Relaxed crystal structures

Sm2Zn6Ge3 (P-62m), relaxed in PBE:
{"group": "P-62m", "cell": {"a": 7.637, "c": 4.07}, "sites": [["Sm", "2c", "1/3", "2/3", 0], ["Zn", "3f", 0.1901, 0, 0], ["Zn", "3g", 0.7141, 0, 0.5], ["Ge", "3g", 0.3858, 0, 0.5]]}

SmNi2Ge2 (I4/mmm), relaxed in PBE:
{"group": "I4/mmm", "cell": {"a": 4.125, "c": 9.822}, "sites": [["Sm", "2a", 0, 0, 0], ["Ni", "4d", 0, 0.5, 0.25], ["Ge", "4e", 0, 0, 0.3689]]}

SmNiZn (P-62m), relaxed in PBE:
{"group": "P-62m", "cell": {"a": 7.132, "c": 3.83}, "sites": [["Sm", "3f", 0.5885, 0, 0], ["Zn", "3g", 0.2378, 0, 0.5], ["Ni", "1a", 0, 0, 0], ["Ni", "2d", "1/3", "2/3", 0.5]]}

SmNi4Ge (Cmmm), relaxed in PBE:
{"group": "Cmmm", "cell": {"a": 5.102, "b": 8.443, "c": 4.021}, "sites": [["Sm", "2a", 0, 0, 0], ["Ni", "4i", 0, 0.3346, 0], ["Ni", "4f", 0.25, 0.25, 0.5], ["Ge", "2c", 0.5, 0, 0.5]]}

Sm2Ni3Ge (R-3m), relaxed in PBE:
{"group": "R-3m", "cell": {"a": 5.313, "c": 12.411}, "sites": [["Sm", "6c", 0, 0, 0.3784], ["Ni", "9d", 0.5, 0, 0.5], ["Ge", "3a", 0, 0, 0]]}

Sm2Ni3Zn (R-3m), relaxed in PBE:
{"group": "R-3m", "cell": {"a": 5.333, "c": 12.37}, "sites": [["Sm", "6c", 0, 0, 0.3745], ["Ni", "9d", 0.5, 0, 0.5], ["Zn", "3a", 0, 0, 0]]}

SmNi2Ge2 (P4/nmm), relaxed in PBE:
{"group": "P4/nmm", "origin": 2, "cell": {"a": 4.125, "c": 9.721}, "sites": [["Sm", "2c", 0.25, 0.25, 0.7492], ["Ge", "2a", 0.75, 0.25, 0], ["Ni", "2c", 0.25, 0.25, 0.1255], ["Ni", "2b", 0.75, 0.25, 0.5], ["Ge", "2c", 0.25, 0.25, 0.371]]}

SmCu2Ge2 (I4/mmm), relaxed in PBE:
{"group": "I4/mmm", "cell": {"a": 4.125, "c": 10.288}, "sites": [["Sm", "2a", 0, 0, 0], ["Cu", "4d", 0, 0.5, 0.25], ["Ge", "4e", 0, 0, 0.3783]]}

SmCo2Ge2 (I4/mmm), relaxed in PBE:
{"group": "I4/mmm", "cell": {"a": 3.992, "c": 10.239}, "sites": [["Sm", "2a", 0, 0, 0], ["Co", "4d", 0, 0.5, 0.25], ["Ge", "4e", 0, 0, 0.3699]]}

SmNi2Zn (Pmma), relaxed in PBE:
{"group": "Pmma", "cell": {"a": 5.013, "b": 3.992, "c": 6.759}, "sites": [["Sm", "2f", 0.25, 0.5, 0.7033], ["Ni", "2a", 0, 0, 0], ["Ni", "2f", 0.25, 0.5, 0.1101], ["Zn", "2e", 0.25, 0, 0.3319]]}

SmNi3Zn2 (P6/mmm), relaxed in PBE:
{"group": "P6/mmm", "cell": {"a": 5.199, "c": 3.884}, "sites": [["Sm", "1a", 0, 0, 0], ["Zn", "2c", "1/3", "2/3", 0], ["Ni", "3g", 0.5, 0, 0.5]]}

SmNi3Ge2 (P6/mmm), relaxed in PBE:
{"group": "P6/mmm", "cell": {"a": 5.373, "c": 3.717}, "sites": [["Sm", "1a", 0, 0, 0], ["Ge", "2c", "1/3", "2/3", 0], ["Ni", "3g", 0.5, 0, 0.5]]}

Sm3Ni5Zn (P-3m1), relaxed in PBE:
{"group": "P-3m1", "cell": {"a": 5.272, "c": 12.419}, "sites": [["Sm", "2c", 0, 0, 0.3754], ["Sm", "2d", "1/3", "2/3", 0.0376], ["Sm", "2d", "1/3", "2/3", 0.2881], ["Ni", "1a", 0, 0, 0], ["Ni", "3f", 0.5, 0, 0.5], ["Ni", "6i", 0.163, 0.837, 0.8346], ["Zn", "2d", "1/3", "2/3", 0.6678]]}

SmNi2Zn (R-3m), relaxed in PBE:
{"group": "R-3m", "cell": {"a": 5.204, "c": 24.448}, "sites": [["Sm", "3a", 0, 0, 0], ["Sm", "6c", 0, 0, 0.1372], ["Zn", "3b", 0, 0, 0.5], ["Zn", "6c", 0, 0, 0.3327], ["Ni", "18h", 0.5003, 0.4997, 0.0822]]}

Sm2Ni2Zn (Immm), relaxed in PBE:
{"group": "Immm", "cell": {"a": 4.282, "b": 5.441, "c": 8.335}, "sites": [["Sm", "4j", 0.5, 0, 0.2986], ["Ni", "4h", 0, 0.2321, 0.5], ["Zn", "2a", 0, 0, 0]]}
